Relaxed structures: Al3Sb on amorphous ZrO2

The learned potential PET-MAD made the oxide and the electrode by melting and quenching. DFT then relaxed the atoms toward forces of 0.1 eV/Å.

A periodic stack of oxide and electrode (Al47O84Sb15Zr42), relaxed in r2SCAN:
188
Lattice="10.5 0 0 0 10.5 0 0 0 27.2832" pbc="T T T"
Zr 6.376 5.321 0.034
Zr 5.949 8.459 0.142
Zr 7.583 1.64 0.265
Zr 3.51 0.099 0.384
Zr 3.305 3.387 0.735
O 6.879 3.501 0.918
Zr 9.476 6.776 0.933
O 6.553 10.408 0.856
O 0.082 5.21 0.985
O 1.451 2.629 1.192
O 5.306 6.626 1.184
O 4.21 8.902 1.225
O 9.371 2.588 1.302
O 7.644 8.09 1.27
O 1.735 10.379 1.36
O 4.167 1.626 1.707
O 1.606 7.562 1.673
O 9.883 10.368 1.831
O 3.346 4.926 2.072
Zr 3.522 7.162 2.219
O 8.155 5.55 2.303
Zr 7.974 9.737 2.427
O 7.472 1.424 2.506
Zr 0.373 1.826 2.653
Zr 7.869 3.512 2.778
O 9.611 7.767 2.899
Zr 0.912 8.956 2.928
Zr 5.394 1.185 3.355
O 2.962 8.711 3.491
O 5.882 3.2 3.623
O 6.253 9.835 3.556
O 1.894 2.932 3.815
O 9.639 3.004 3.822
O 0.938 0.381 4.055
Zr 3.14 4.628 4.057
O 4.582 6.246 4.081
Zr 8.449 6.478 4.126
O 1.893 6.074 4.244
O 8.78 9.902 4.429
O 3.697 0.803 4.588
O 7.774 4.54 4.705
O 7.104 7.6 5.082
O 0.885 8.58 5.124
O 6.271 1.275 5.321
O 9.934 5.88 5.301
Zr 3.113 9.416 5.334
O 3.944 3.407 5.535
Zr 2.316 2.068 5.58
Zr 6.976 9.883 5.563
Zr 6.169 3.361 5.709
Zr 9.707 3.754 5.769
Zr 5.2 7.008 5.827
O 5.056 9.103 5.816
Zr 10.296 10.371 5.841
O 0.178 1.907 6.066
Zr 1.242 6.665 6.077
O 3.175 7.458 6.112
O 1.368 4.224 6.302
O 2.034 0.174 6.613
O 8.042 2.936 6.637
O 5.796 5.215 6.689
O 8.465 0.035 6.847
Al 1.399 4.27 8.14
Al 8.017 2.679 8.419
Sb 0.152 8.536 8.408
Al 2.246 10.196 8.429
Al 5.505 5.137 8.508
Sb 9.352 5.141 8.635
Sb 6.553 8.198 8.623
Al 8.459 10.141 8.607
Sb 5.358 2.303 8.663
Sb 3.042 6.167 8.975
Al 4.745 10.077 9.062
Sb 1.652 2.061 9.6
Al 9.559 1.491 10.216
Al 6.958 5.059 10.733
Al 0.233 7.987 11.058
Al 10.39 5.146 11.193
Al 6.211 7.827 11.321
Al 5.305 2.657 11.473
Al 2.198 6.367 11.65
Sb 4.788 10.366 11.809
Al 2.251 3.441 11.923
Al 4.524 5.065 11.905
Al 2.269 9.327 12.023
Sb 8.69 9.845 12.036
Sb 8.488 3.166 12.137
Al 8.587 6.895 12.214
Al 4.136 7.569 13.096
Al 0.524 0.234 13.447
Al 6.773 1.126 13.472
Al 6.337 6.068 13.563
Al 0.631 7.051 14.013
Al 0.859 2.908 14.126
Al 5.475 3.458 14.162
Al 2.463 9.109 14.725
Al 8.408 7.325 14.853
Sb 9.892 4.841 15.541
Al 5.704 7.843 15.544
Al 4.954 0.295 15.561
Sb 3.177 3.835 15.556
Al 3.042 6.64 15.605
Al 10.313 9.081 15.735
Al 7.575 9.909 15.686
Al 9.8 1.295 15.758
Al 2.352 1.01 15.917
Al 6.982 4.907 15.924
Al 7.186 2.169 15.966
Al 3.497 8.785 17.22
Al 4.471 4.981 17.781
Al 6.607 6.647 17.958
Al 6.413 0.568 18.11
Al 0.093 5.078 18.105
Sb 10.47 8.262 18.326
Al 3.651 0.952 18.401
Sb 0.247 1.609 18.434
Al 2.48 6.523 18.606
Al 2.445 3.524 18.773
Al 7.763 8.859 18.911
Al 5.317 2.878 19.09
Al 8.126 2.163 19.213
Sb 8.123 5.058 19.485
Sb 4.894 8.299 19.469
Al 2.001 9.672 19.456
O 2.35 6.524 20.394
O 2.205 3.653 20.579
O 7.861 8.702 20.726
O 5.272 3.209 20.837
O 7.934 1.866 21.036
Zr 0.702 5.357 20.974
O 2.174 9.312 21.222
Zr 0.799 2.113 21.517
O 10.247 3.733 21.629
O 10.188 0.35 21.664
O 10.311 7.034 21.668
Zr 7.988 10.44 21.804
Zr 7.1 3.507 21.977
Zr 3.859 0.005 22.129
Zr 3.275 7.107 22.129
Zr 8.351 7.122 22.089
O 2.812 1.808 22.182
Zr 3.718 3.821 22.173
O 4.744 5.714 22.162
O 5.948 0.042 22.255
O 2.127 5.248 22.648
Zr 0.594 9.201 22.664
O 7.437 5.39 22.875
O 9.086 8.888 22.862
O 5.518 3.326 23.25
O 4.228 8.751 23.222
O 1.705 7.681 23.448
O 6.82 7.96 23.498
O 0.573 2.014 23.577
O 8.373 3.043 23.574
O 2.205 10.219 23.595
O 7.93 0.289 23.887
O 4.36 0.974 24.111
Zr 5.8 6.317 24.063
O 9.082 6.742 24.231
O 3.161 3.477 24.275
O 3.803 6.517 24.351
Zr 5.963 10.191 24.444
Zr 2.263 1.483 24.674
Zr 9.389 1.572 24.707
O 10.388 9.898 24.713
Zr 8.61 4.793 24.764
Zr 2.021 5.405 24.935
Zr 2.911 8.503 24.979
Zr 8.792 8.602 24.969
O 0.118 4.651 25.134
Zr 5.082 2.907 25.19
O 6.536 4.623 25.223
O 6.367 1.491 25.803
O 7.121 9.183 25.837
O 5.897 6.931 26.009
O 2.002 7.09 26.011
O 4.592 9.467 25.991
O 0.652 1.683 26.066
O 8.813 3.056 26.087
O 2.149 10.087 26.151
O 3.531 1.858 26.431
O 8.941 0.505 26.547
O 2.106 4.262 26.627
O 4.727 4.177 26.805
O 8.339 5.787 26.763
O 9.883 8.34 26.834
Zr 0.259 10.199 27.029
Zr 0.131 3.619 27.113

A periodic stack of oxide and electrode (Al47O84Sb15Zr42), relaxed in r2SCAN:
188
Lattice="10.5 0 0 0 10.5 0 0 0 27.3251" pbc="T T T"
Zr 2.955 8.385 0.072
Zr 7.875 9.038 0.097
Zr 7.542 2.244 0.221
Zr 5.877 6.035 0.174
Zr 1.702 5.321 0.272
O 0.246 0.639 0.485
O 5.604 1.477 0.692
Zr 1.764 2.027 0.744
O 3.772 6.324 0.694
O 6.099 4.104 0.93
O 7.947 0.379 1.039
O 6.205 8.649 1.225
O 7.64 6.33 1.259
O 1.582 7.223 1.414
Zr 4.572 3.11 1.783
O 2.431 3.871 1.755
O 0.113 4.913 1.764
O 3.12 0.952 1.872
O 8.966 8.745 1.94
Zr 5.077 10.333 1.93
Zr 8.66 4.711 2.143
O 3.669 8.817 2.068
O 8.438 2.567 2.172
Zr 9.587 0.511 2.261
O 0.721 1.896 2.619
O 5.493 6.51 2.78
Zr 3.44 6.948 2.906
Zr 7.147 7.749 2.857
O 0.556 9.745 2.976
O 5.261 1.68 3.07
Zr 0.29 7.709 3.058
O 6.263 9.615 3.505
Zr 1.213 3.886 3.554
O 4.508 4.109 3.599
O 8.921 6.671 3.556
Zr 2.153 0.363 3.734
O 7.193 4.285 3.739
O 1.652 5.913 3.721
O 2.209 8.281 3.997
O 9.785 3.887 4.054
O 9.045 0.777 4.21
O 2.538 2.406 4.266
Zr 8.241 2.644 4.521
O 3.913 0.187 4.839
Zr 5.765 5.439 4.794
Zr 4.524 2.378 4.88
O 3.939 6.497 4.902
O 6.723 7.432 4.896
O 0.082 7.643 5.236
O 6.548 1.522 5.356
Zr 6.355 10.044 5.465
O 1.283 0.288 5.619
Zr 2.077 7.006 5.664
Zr 8.616 7.161 5.689
O 8.272 9.295 5.849
O 5.08 4.031 6.147
O 7.632 5.372 6.129
Zr 9.833 0.184 6.252
O 9.239 2.152 6.334
O 3 8.525 6.664
O 3.824 1.936 6.843
Zr 2.984 0.075 6.925
Sb 1.484 4.316 6.975
O 5.204 10.021 7.118
Al 4.082 3.533 7.585
Al 9.614 3.122 7.83
Al 7.717 4.972 7.878
Al 3.176 7.918 8.352
Sb 9.277 7.217 8.628
Sb 5.504 6.55 8.749
Al 1.268 6.271 8.819
Al 5.747 10.303 8.799
Al 0.72 9.692 8.864
Al 8.608 10.485 8.89
Sb 6.505 2.473 9.13
Sb 2.125 1.964 9.914
Al 4.211 4.464 10.14
Al 7.198 8.376 10.069
Al 3.256 9.919 10.116
Al 9.726 2.112 10.243
Sb 1.96 5.725 11.389
Al 0.768 8.614 11.419
Sb 9.626 4.665 11.489
Al 8.832 10.224 11.596
Al 5.59 10.21 11.707
Al 7.309 2.133 11.796
Sb 6.031 4.679 12.199
Al 8.827 7.433 12.205
Al 6.026 7.564 12.335
Al 3.41 8.37 12.332
Al 2.909 1.121 12.44
Sb 0.456 0.261 13.347
Al 10.35 2.983 13.444
Al 5.029 2.385 13.505
Al 7.257 0.241 13.878
Al 4.372 10.23 14.367
Sb 10.053 6.943 14.615
Al 7.955 2.869 14.749
Sb 2.299 3.564 14.664
Al 4.344 7.471 14.717
Al 7.007 7.257 14.775
Al 5.712 4.798 15.218
Al 2.163 6.25 15.275
Al 2.732 1.245 15.999
Al 5.644 1.872 16.022
Al 10.438 2.573 16.138
Al 8.349 5.249 16.079
Al 0.41 10.22 16.137
Al 6.247 9.492 16.152
Al 8.818 8.537 16.455
Al 2.849 8.962 16.524
Al 8.212 0.867 16.645
Al 5.438 3.988 17.937
Sb 2.425 6.414 17.914
Al 4.032 1.734 18.308
Al 1.393 1.342 18.505
Sb 8.337 6.718 18.474
Sb 4.908 9.259 18.489
Al 7.733 2.791 18.639
Sb 10.312 3.621 18.637
Al 5.259 6.479 18.689
Al 8.286 9.877 18.858
Al 2.607 3.899 18.961
Al 0.446 7.048 19.549
Al 0.356 9.681 19.555
Zr 5.908 0.969 20.339
O 7.375 2.498 20.432
O 5.042 6.32 20.517
O 7.614 10.22 20.513
O 2.654 4.303 20.747
Zr 4.665 4.403 21.242
O 0.852 6.459 21.224
O 4.663 2.34 21.366
O 10.43 9.928 21.375
Zr 5.146 8.082 21.613
O 10.29 2.671 21.694
O 7.248 7.746 21.71
O 5.052 10.165 21.695
Zr 0.814 4.462 21.875
O 9.186 4.912 21.907
Zr 8.266 2.977 22.203
Zr 8.503 9.418 22.169
O 3.281 7.696 22.286
Zr 1.31 8.392 22.267
O 6.581 4.626 22.427
O 2.34 10.341 22.366
Zr 0.604 1.036 22.693
Zr 3.896 1.062 22.845
Zr 8.037 6.22 22.827
O 8.858 0.954 22.939
O 2.215 2.399 22.87
O 9.584 7.755 22.895
O 6.493 1.993 23.14
O 4.088 4.784 23.164
O 5.443 7.354 23.557
O 7.25 9.528 23.77
O 0.706 4.407 23.899
O 1.541 7.168 23.978
O 0.386 9.679 23.95
O 8.189 3.604 24.249
Zr 3.462 6.47 24.189
Zr 5.833 3.778 24.291
O 4.105 2.53 24.522
O 4.592 10.49 24.477
Zr 7.519 0.947 24.59
O 0.412 1.832 24.561
O 8.829 6.152 24.712
Zr 2.121 3.163 24.914
Zr 10.358 7.624 25.035
Zr 5.678 8.769 25.067
Zr 9.612 4.374 25.568
O 2.695 5.118 25.629
O 5.699 5.188 25.653
O 3.968 7.715 25.707
Zr 0.313 0.197 25.826
O 6.335 2.337 25.757
O 9.322 9.089 26.01
O 2.245 1.143 26.107
O 8.839 1.445 26.052
O 6.675 10.26 26.147
Zr 4.496 1.226 26.24
O 6.764 7.593 26.307
O 1.365 8.836 26.328
O 0.191 6.078 26.395
O 0.876 3.515 26.682
O 3.592 2.846 27.194
O 4.225 9.924 27.182
O 8.589 4.048 27.262

A periodic stack of oxide and electrode (Al47O84Sb15Zr42), relaxed in r2SCAN:
188
Lattice="10.5 0 0 0 10.5 0 0 0 27.2972" pbc="T T T"
O 4.51 2.787 0.175
Zr 7.011 5.934 0.329
Zr 8.95 9.285 0.32
O 4.962 9.287 0.413
Zr 3.626 7.71 0.481
O 2.588 0.652 0.56
Zr 9.857 4.234 0.698
O 8.453 2.562 0.812
O 1.122 2.912 0.94
O 7.429 7.982 1.109
O 1.944 8.594 1.097
O 0 0.19 1.2
Zr 6.405 2.52 1.241
O 0.845 5.417 1.164
O 5.226 6.613 1.17
O 9.907 8.021 1.559
O 6.307 4.484 1.758
O 7.937 10.394 1.828
O 5.303 0.95 1.864
O 8.477 5.524 1.906
O 3.246 4.243 2.002
Zr 6.084 9.538 2.203
Zr 1.082 7.007 2.339
Zr 1.964 10.322 2.374
Zr 9.264 1.361 2.628
O 3.201 7.048 2.585
O 9.82 3.446 2.802
Zr 4.597 5.453 2.796
Zr 8.416 7.41 2.956
O 3.062 1.875 3.107
Zr 1.536 3.324 3.062
O 7.391 2.275 3.21
O 3.907 9.61 3.159
O 0.731 1.18 3.366
Zr 7.763 4.309 3.545
O 6.33 7.985 3.516
O 10.19 6.765 3.728
O 1.352 8.802 3.73
O 1.676 5.165 3.866
O 5.712 4.231 4.023
O 6.278 10.48 4.199
Zr 4.27 0.922 4.315
O 8.722 8.791 4.435
Zr 3.397 7.941 4.544
O 7.825 6.056 4.555
O 9.179 1.046 4.67
O 4.347 6.167 4.721
O 0.953 3.085 5.178
O 2.622 0.356 5.271
Zr 10.497 8.014 5.357
Zr 6.834 8.756 5.413
Zr 0.728 1.092 5.523
Zr 7.388 1.591 5.45
O 5.35 2.193 5.489
O 7.858 3.68 5.595
O 1.921 7.209 5.649
Zr 5.062 4.284 5.939
Zr 1.454 5.028 5.888
O 4.748 8.583 6.02
O 10.158 6.173 6.212
O 3.196 4.194 6.277
O 0.208 9.749 6.425
Zr 8.292 5.515 6.643
O 6.903 10.416 6.613
O 8.021 7.727 6.782
O 6.191 5.591 7.02
Al 4.361 8.451 7.793
Al 10.434 9.881 8.22
Al 6.473 0.207 8.348
Sb 8.88 1.612 8.325
Sb 2.116 1.526 8.489
Al 8.258 8.224 8.524
Sb 10.363 4.061 8.593
Sb 4.963 2.446 8.666
Al 5.987 6.239 8.7
Sb 2.37 6.339 8.675
Al 2.363 9.356 9.281
Al 8.595 5.842 9.745
Al 0.191 7.689 9.727
Al 5.895 8.706 9.872
Al 6.456 4.247 10.37
Al 4.105 5.603 10.626
Al 1.847 1.758 11.349
Al 4.547 2.261 11.483
Al 10.361 3.617 11.472
Sb 8.117 9.461 11.701
Al 4.165 9.652 11.69
Al 7.732 2.553 11.905
Sb 1.34 9.246 11.951
Al 0.375 6.308 12.198
Al 6.052 7.072 12.191
Al 2.394 4.263 12.429
Al 9.958 1.041 12.478
Al 8.297 5.207 12.524
Al 3.229 6.998 12.769
Al 6.124 0.623 12.937
Al 5.302 4.489 12.908
Al 8.758 7.622 13.607
Al 1.095 2.293 14.341
Al 4.945 9.049 14.327
Al 7.69 2.205 14.644
Al 3.627 3.177 14.926
Al 6.653 6.691 14.94
Al 2.977 0.477 15.144
Al 3.885 5.867 15.112
Sb 9.588 0.276 15.212
Sb 8.773 4.632 15.493
Sb 0.334 7.375 15.456
Al 1.332 4.655 15.634
Al 5.553 1.047 15.769
Al 5.985 4.041 15.809
Al 2.852 8.339 15.814
Al 7.234 9.094 15.98
Al 0.597 1.734 17.077
Al 5.21 7.286 17.111
Al 2.332 10.304 17.908
Al 10.108 7.328 18.114
Sb 2.289 5.083 18.251
Sb 5.614 4.865 18.376
Sb 5.388 1.379 18.564
Al 2.762 2.377 18.669
Sb 7.842 8.848 18.75
Sb 9.048 2.093 18.837
Al 8.057 5.75 18.841
Al 4.674 9.138 18.793
Al 2.044 7.878 18.956
Al 10.343 10.037 18.974
Al 10.336 4.518 19.108
O 2.673 2.453 20.605
O 7.853 5.66 20.636
O 4.427 9.257 20.625
O 2.018 7.802 20.785
O 0.057 10.032 20.753
O 0.224 4.747 20.939
Zr 3.541 0.646 21.063
O 3.746 5.659 21.14
Zr 2.23 4.324 21.255
Zr 5.891 5.38 21.365
O 5.815 7.406 21.434
O 7.756 0.383 21.701
Zr 6.315 9.413 21.781
Zr 9.683 1.139 21.854
O 8.457 3.011 21.893
Zr 3.78 7.575 21.911
O 5.418 3.549 22.034
Zr 0.567 8.485 22.085
O 5.221 0.738 22.161
Zr 9.019 5.007 22.15
O 2.392 10.19 22.396
Zr 6.732 2.142 22.57
O 0.527 2.326 22.842
O 9.881 6.981 22.904
O 7.144 5.354 23.091
O 2.113 4.682 23.242
O 10.179 9.936 23.18
O 4.692 8.895 23.263
O 2.141 7.773 23.466
O 4.578 6.219 23.551
O 7.213 8.877 23.574
O 8.337 1.295 24.029
O 9.518 4.575 24.09
Zr 2.868 9.646 24.33
O 6.482 2.876 24.432
Zr 0.8 3.535 24.374
Zr 8.745 9.852 24.581
Zr 5.894 4.825 24.674
Zr 2.978 6.136 24.829
Zr 9.849 6.434 25.05
Zr 5.774 8.572 25.096
O 4.524 10.457 25.26
O 1.501 0.008 25.41
O 4.031 4.469 25.387
O 1.044 5.551 25.401
O 3.644 8.03 25.622
O 9.726 8.359 25.725
Zr 7.979 2.322 25.833
O 2.04 2.695 25.789
O 6.263 6.662 25.772
O 10.017 3.01 26.12
O 7.314 9.346 26.084
O 9.301 0.495 26.281
O 6.939 4.167 26.485
O 8.988 5.751 26.716
Zr 0.769 1.25 26.809
O 6.526 1.356 26.823
O 2.988 5.986 26.985
Zr 4.467 0.759 27.106
Zr 2.905 3.941 27.264
